Relaxed crystal structures

NaCaF3 (R3c), relaxed in r2SCAN+rVV10:
{"group": "R3c", "cell": {"a": 5.741, "c": 15.039}, "sites": [["Na", "6a", 0, 0, 0], ["Ca", "6a", 0, 0, 0.2109], ["F", "18b", 0.0428, 0.3677, 0.2763]]}

NaMgF3 (Pm-3m), relaxed in r2SCAN+rVV10:
{"group": "Pm-3m", "cell": {"a": 3.873}, "sites": [["Na", "1a", 0, 0, 0], ["Mg", "1b", 0.5, 0.5, 0.5], ["F", "3c", 0, 0.5, 0.5]]}

NaBeF3 (Cc), relaxed in r2SCAN+rVV10:
{"group": "Cc", "cell": {"a": 9.98, "b": 5.737, "c": 4.88, "beta": 109.08}, "sites": [["Na", "4a", 0.305, 0.3352, 0.881], ["Be", "4a", 0.1068, 0.1387, 0.2209], ["F", "4a", 0.1651, 0.0662, 0.5586], ["F", "4a", 0.1757, 0.359, 0.1712], ["F", "4a", -0.0524, 0.1344, 0.1197]]}

LiBeF3 (Cc), relaxed in r2SCAN+rVV10:
{"group": "Cc", "cell": {"a": 9.287, "b": 5.406, "c": 4.615, "beta": 96.66}, "sites": [["Li", "4a", 0.3, 0.3434, 0.805], ["Be", "4a", 0.1301, 0.1534, 0.2585], ["F", "4a", 0.1714, 0.099, 0.5992], ["F", "4a", 0.2339, 0.3497, 0.1674], ["F", "4a", -0.0267, 0.2064, 0.1869]]}

LiBeF3 (Ama2), relaxed in r2SCAN+rVV10:
{"group": "Ama2", "cell": {"a": 5.155, "b": 5.952, "c": 8.555}, "sites": [["Li", "4a", 0, 0, 0], ["Be", "4b", 0.25, 0.124, 0.3107], ["F", "4a", 0, 0, 0.3702], ["F", "4b", 0.25, 0.1223, 0.1314], ["F", "4b", 0.25, 0.3599, 0.3814]]}

LiBeF3 (Fmmm), relaxed in r2SCAN+rVV10:
{"group": "Fmmm", "cell": {"a": 9.306, "b": 10.787, "c": 5.318}, "sites": [["Li", "8f", 0.25, 0.25, 0.25], ["Be", "8h", 0, 0.1021, 0], ["F", "8i", 0, 0, 0.2148], ["F", "16o", 0.136, 0.18, 0]]}

NaBeF3 (P21), relaxed in r2SCAN+rVV10:
{"group": "P2_1", "cell": {"a": 5.759, "b": 4.249, "c": 4.917, "beta": 107.46}, "sites": [["Na", "2a", 0.2569, 0.186, 0.5302], ["Be", "2a", 0.154, -0.3527, -0.0128], ["F", "2a", 0.1053, 0.2819, 0.0037], ["F", "2a", 0.3584, -0.2518, 0.2396], ["F", "2a", 0.1661, -0.292, -0.3116]]}

NaBeF3 (Cc), relaxed in r2SCAN+rVV10:
{"group": "Cc", "cell": {"a": 5.039, "b": 10.914, "c": 4.459, "beta": 104.06}, "sites": [["Na", "4a", -0.475, 0.1267, 0.224], ["Be", "4a", -0.0149, 0.0762, -0.1285], ["F", "4a", 0.0744, 0.0473, 0.2313], ["F", "4a", 0.1534, 0.1836, -0.177], ["F", "4a", -0.3234, 0.0842, -0.2381]]}

NaBeF3 (C2/c), relaxed in r2SCAN+rVV10:
{"group": "C2/c", "cell": {"a": 9.611, "b": 9.279, "c": 4.946, "beta": 100.59}, "sites": [["Na", "4e", 0, 0.9027, 0.25], ["Na", "4e", 0, 0.3019, 0.25], ["Be", "8f", 0.2909, 0.0876, 0.2251], ["F", "8f", 0.1307, 0.095, 0.1702], ["F", "8f", 0.3653, 0.2232, 0.3337], ["F", "8f", 0.344, 0.0374, -0.0507]]}
